Computed properties of Na4AsI (I4/mmm)

Na4AsI was derived from Na4BiBr (I4/mmm; itself a randomly generated crystal) by replacing Br by I, then replacing Bi by As.

How was it computed?
The geometry is from PBE (VASP, 450 eV cutoff) under symmetry constraints. Values from the machine-learned potential MACE-MPA-0 follow a separate relaxation.

Computing times, on virtual CPUs of a shared server
Method | k-points | One run
PBE (VASP) | 5×5×5 | 46 s on 1 CPU
HSEsol (VASP) | 3×3×3 | 5.1 min on 1 CPU
MACE-MPA-0 | n/a | under 1 s on 1 CPU
One run is the wall time to compute the 6-atom cell from scratch, at fixed geometry with those k-points, plus any analysis of its bands, orbitals and charges, which differs between methods.

The formation energy's elemental references include the I2 molecule. A review of the runs doubts the band gap from HSEsol (VASP), as the step to a band edge, which was taken from another method's bands, may not hold here.

Where are the atoms?
The crystal is tetragonal (I4/mmm). Its primitive cell in extended XYZ format, in Å:
6
Lattice="-3.4458 3.4458 4.0583 3.4458 -3.4458 4.0583 3.4458 3.4458 -4.0583" pbc="T T T"
Na 1.723 -1.723 2.029
Na -1.723 1.723 2.029
Na 1.723 1.723 -2.029
Na 1.723 1.723 2.029
I 0 0 0
As 0 0 4.058

What does the calculation predict?
Property | Method and value
Formation energy (eV/atom) | PBE gives −0.535, MACE-MPA-0 gives −0.533
Volume per atom (Å³) | PBE gives 32.12, MACE-MPA-0 gives 32.92
Bulk modulus (GPa) | PBE gives 17, MACE-MPA-0 gives 19
Highest TO phonon at Γ (cm⁻¹) | PBE gives 185, MACE-MPA-0 gives 192

It has no band gap in PBE.

What is known of its stability?
At 0 K, PBE finds a vibration that is very soft or unstable.